Relaxed structures from a DFT study of CpH adsorbed on Ni-terminated δ-Ni2Si(100) (axes b < a < c)

They can include metastable forms and reference structures, such as a clean host or a free molecule. Learned potentials proposed many of the starting structures, and made any amorphous part.

A slab (C5H6Ni48Si24), relaxed in rev-vdW-DF2 with the first 32 atoms held:
83
Lattice="10.2355 0 0 -0.551 10.2207 0 0 0 22.5" pbc="T T F"
Ni 0.311 1.679 6
Ni 7.85 4.234 6
Ni 5.154 6.789 6
Ni 2.457 9.344 6
Ni 4.737 0.949 6.646
Ni 2.041 3.504 6.646
Ni 9.58 6.059 6.646
Ni 6.883 8.614 6.646
Si 9.008 0.055 6.872
Si 6.311 2.61 6.872
Si 3.615 5.165 6.872
Si 0.918 7.72 6.872
Si 2.542 1.332 7.232
Si -0.155 3.887 7.232
Si 7.384 6.443 7.232
Si 4.687 8.998 7.232
Ni 8.507 2.226 7.459
Ni 5.81 4.782 7.459
Ni 3.114 7.337 7.459
Ni 0.417 9.892 7.459
Ni 6.777 0.401 8.104
Ni 4.081 2.956 8.104
Ni 1.384 5.511 8.104
Ni 8.923 8.067 8.104
Ni 0.762 2.154 8.508
Ni 8.3 4.709 8.508
Ni 5.604 7.264 8.508
Ni 2.907 9.819 8.508
Ni 9.268 0.329 9.154
Ni 6.571 2.884 9.154
Ni 3.874 5.439 9.154
Ni 1.178 7.994 9.154
Si 9.832 6.326 9.245
Si 4.998 1.224 9.347
Si 2.31 3.77 9.354
Si 7.135 8.897 9.355
Si 8.731 2.459 9.795
Si 6.03 5.018 9.795
Si 3.344 7.57 9.786
Si 0.638 10.134 9.786
Ni 2.78 1.578 9.934
Ni 0.084 4.126 9.887
Ni 7.609 6.694 9.888
Ni 4.92 9.248 9.934
Ni 7.196 0.842 10.542
Ni 4.499 3.399 10.542
Ni 1.826 5.907 10.578
Ni 9.294 8.53 10.578
Ni 0.363 1.727 11.039
Ni 5.2 6.843 11.04
Ni 2.5 9.389 11.042
Ni 7.864 4.248 11.075
Ni 9.551 6.028 11.426
Ni 4.729 0.94 11.577
Ni 2.001 3.503 11.597
Ni 6.885 8.574 11.598
Si 0.884 7.684 11.948
Ni 8.505 2.168 12.233
Si -0.185 3.895 12.203
Ni 5.753 4.776 12.233
Si 7.394 6.412 12.203
Ni 3.105 7.309 12.226
Ni 0.391 9.882 12.227
Si 2.532 1.324 12.261
Si 6.264 2.56 12.285
Si 3.496 5.088 12.323
Si 4.68 8.987 12.261
Si 8.387 10.152 12.325
Ni 6.742 0.367 12.9
Ni 4.05 2.919 12.9
Ni 1.235 5.586 12.993
Ni 9.008 7.92 12.995
H 8.49 4.909 14.507
C 0.978 6.697 14.785
C -0.099 7.719 14.786
C 0.393 5.417 14.885
C 8.888 7.07 14.886
C 9.132 5.583 15.096
H 2.001 6.947 15.066
H 0.099 8.755 15.066
H 0.917 4.549 15.291
H 7.996 7.549 15.294
H 8.917 5.356 16.16

A slab (C5H6Ni48Si24), relaxed in rev-vdW-DF2 with the first 32 atoms held:
83
Lattice="10.2355 0 0 -0.551 10.2207 0 0 0 22.5" pbc="T T F"
Ni 0.311 1.679 6
Ni 7.85 4.234 6
Ni 5.154 6.789 6
Ni 2.457 9.344 6
Ni 4.737 0.949 6.646
Ni 2.041 3.504 6.646
Ni 9.58 6.059 6.646
Ni 6.883 8.614 6.646
Si 9.008 0.055 6.872
Si 6.311 2.61 6.872
Si 3.615 5.165 6.872
Si 0.918 7.72 6.872
Si 2.542 1.332 7.232
Si -0.155 3.887 7.232
Si 7.384 6.443 7.232
Si 4.687 8.998 7.232
Ni 8.507 2.226 7.459
Ni 5.81 4.782 7.459
Ni 3.114 7.337 7.459
Ni 0.417 9.892 7.459
Ni 6.777 0.401 8.104
Ni 4.081 2.956 8.104
Ni 1.384 5.511 8.104
Ni 8.923 8.067 8.104
Ni 0.762 2.154 8.508
Ni 8.3 4.709 8.508
Ni 5.604 7.264 8.508
Ni 2.907 9.819 8.508
Ni 9.268 0.329 9.154
Ni 6.571 2.884 9.154
Ni 3.874 5.439 9.154
Ni 1.178 7.994 9.154
Si 7.133 8.878 9.223
Si 2.301 3.779 9.35
Si 4.987 1.232 9.36
Si 9.849 6.323 9.36
Si 8.728 2.471 9.785
Si 6.034 5.015 9.796
Si 3.335 7.573 9.796
Si 0.649 10.125 9.785
Ni 2.775 1.584 9.936
Ni 0.084 4.133 9.936
Ni 7.622 6.684 9.886
Ni 4.916 9.248 9.886
Ni 4.501 3.396 10.543
Ni 1.801 5.955 10.542
Ni 7.14 0.866 10.576
Ni 9.368 8.454 10.576
Ni 0.357 1.727 11.041
Ni 7.902 4.286 11.032
Ni 2.506 9.399 11.032
Ni 5.168 6.805 11.084
Ni 6.865 8.596 11.407
Ni 4.743 0.899 11.611
Ni 2.034 3.496 11.58
Ni 9.53 6.062 11.611
Si 8.995 0.041 11.889
Ni 8.477 2.227 12.225
Ni 5.809 4.721 12.236
Si 7.345 6.454 12.194
Ni 3.053 7.332 12.236
Si 4.701 8.959 12.194
Ni 0.419 9.862 12.225
Si 2.539 1.324 12.266
Si 6.238 2.484 12.322
Si -0.163 3.884 12.266
Si 3.569 5.117 12.285
Si 0.796 7.64 12.322
Ni 4.047 2.924 12.902
Ni 1.353 5.476 12.902
Ni 6.927 0.251 12.996
Ni 8.765 8.208 12.995
H 9.827 0.918 14.631
C 7.622 8.318 14.795
C 6.548 9.335 14.796
C 7.679 0.395 14.919
C 8.87 8.965 14.919
H 7.422 7.279 15.061
H 5.522 9.08 15.061
C 9.169 0.224 15.173
H 7.145 1.257 15.323
H 9.759 8.479 15.323
H 9.343 0.407 16.255
